Relaxed structures: Fm-3m NiO(100) on I4/mcm RbN3(112)

3 cells of NiO(100) on 1 of RbN3(112), with [01-1] along [11-1]; the film is strained by +0.4% and −1.9% in the plane and +0.6% along its normal. The learned potential PET-MAD placed the film on the substrate, for up to three pairs of terminations. DFT then relaxed up to 6 Å on each side of the interface, with the rest of the substrate held and the rest of the film rigid, and the same atoms of each slab alone.

The strained slab of Fm-3m NiO(100) alone (54 Ni and 54 O atoms), relaxed in r2SCAN+rVV10:
108
Lattice="5.7528 0 0 0 8.8459 0 0 0 30.24" pbc="T T F"
Ni 1.147 0.729 6.782
Ni 4.023 0.729 6.782
O 2.581 2.203 6.768
O 5.458 2.203 6.768
Ni 1.147 3.678 6.782
Ni 4.023 3.677 6.782
O 2.582 5.152 6.768
O 5.458 5.152 6.768
Ni 1.147 6.626 6.782
Ni 4.023 6.626 6.782
O 2.582 8.101 6.768
O 5.458 8.1 6.768
O 1.134 0.729 8.846
O 4.011 0.729 8.846
Ni 2.574 2.203 8.831
Ni 5.45 2.203 8.831
O 1.134 3.677 8.846
O 4.011 3.677 8.846
Ni 2.574 5.152 8.831
Ni 5.45 5.152 8.831
O 1.134 6.626 8.846
O 4.011 6.626 8.846
Ni 2.574 8.1 8.831
Ni 5.45 8.1 8.831
Ni 1.136 0.729 10.935
Ni 4.013 0.729 10.935
O 2.575 2.203 10.939
O 5.451 2.203 10.939
Ni 1.136 3.677 10.935
Ni 4.012 3.677 10.935
O 2.575 5.152 10.939
O 5.451 5.152 10.939
Ni 1.136 6.626 10.935
Ni 4.012 6.626 10.935
O 2.575 8.1 10.939
O 5.451 8.1 10.939
O 1.137 0.729 13.033
O 4.013 0.729 13.033
Ni 2.575 2.203 13.033
Ni 5.452 2.203 13.033
O 1.137 3.677 13.033
O 4.013 3.677 13.033
Ni 2.575 5.152 13.033
Ni 5.452 5.152 13.033
O 1.137 6.626 13.033
O 4.013 6.626 13.033
Ni 2.575 8.1 13.033
Ni 5.452 8.1 13.033
Ni 1.132 0.729 15.12
Ni 4.008 0.729 15.12
O 2.57 2.203 15.12
O 5.447 2.203 15.12
Ni 1.132 3.677 15.12
Ni 4.008 3.677 15.12
O 2.57 5.152 15.12
O 5.447 5.152 15.12
Ni 1.132 6.626 15.12
Ni 4.008 6.626 15.12
O 2.57 8.1 15.12
O 5.447 8.1 15.12
O 1.127 0.729 17.207
O 4.003 0.729 17.207
Ni 2.565 2.203 17.207
Ni 5.441 2.203 17.207
O 1.127 3.677 17.207
O 4.003 3.677 17.207
Ni 2.565 5.152 17.207
Ni 5.441 5.152 17.207
O 1.127 6.626 17.207
O 4.003 6.626 17.207
Ni 2.565 8.1 17.207
Ni 5.441 8.1 17.207
Ni 1.126 0.729 19.325
Ni 4.002 0.729 19.325
O 2.564 2.203 19.307
O 5.441 2.203 19.306
Ni 1.126 3.677 19.325
Ni 4.002 3.677 19.325
O 2.564 5.151 19.307
O 5.441 5.152 19.306
Ni 1.126 6.626 19.325
Ni 4.002 6.626 19.325
O 2.564 8.1 19.307
O 5.441 8.1 19.306
O 1.124 0.728 21.416
O 4 0.728 21.417
Ni 2.562 2.203 21.437
Ni 5.439 2.203 21.436
O 1.124 3.677 21.416
O 4 3.677 21.417
Ni 2.562 5.152 21.437
Ni 5.439 5.152 21.436
O 1.124 6.626 21.416
O 4 6.626 21.417
Ni 2.562 8.1 21.437
Ni 5.439 8.1 21.436
Ni 1.124 0.729 23.543
Ni 4.001 0.729 23.544
Ni 1.124 3.677 23.543
Ni 4.001 3.677 23.544
Ni 1.124 6.626 23.543
Ni 4.001 6.626 23.544
O 2.562 2.203 23.556
O 5.439 2.203 23.555
O 2.562 5.152 23.556
O 5.439 5.152 23.555
O 2.562 8.1 23.556
O 5.439 8.1 23.555
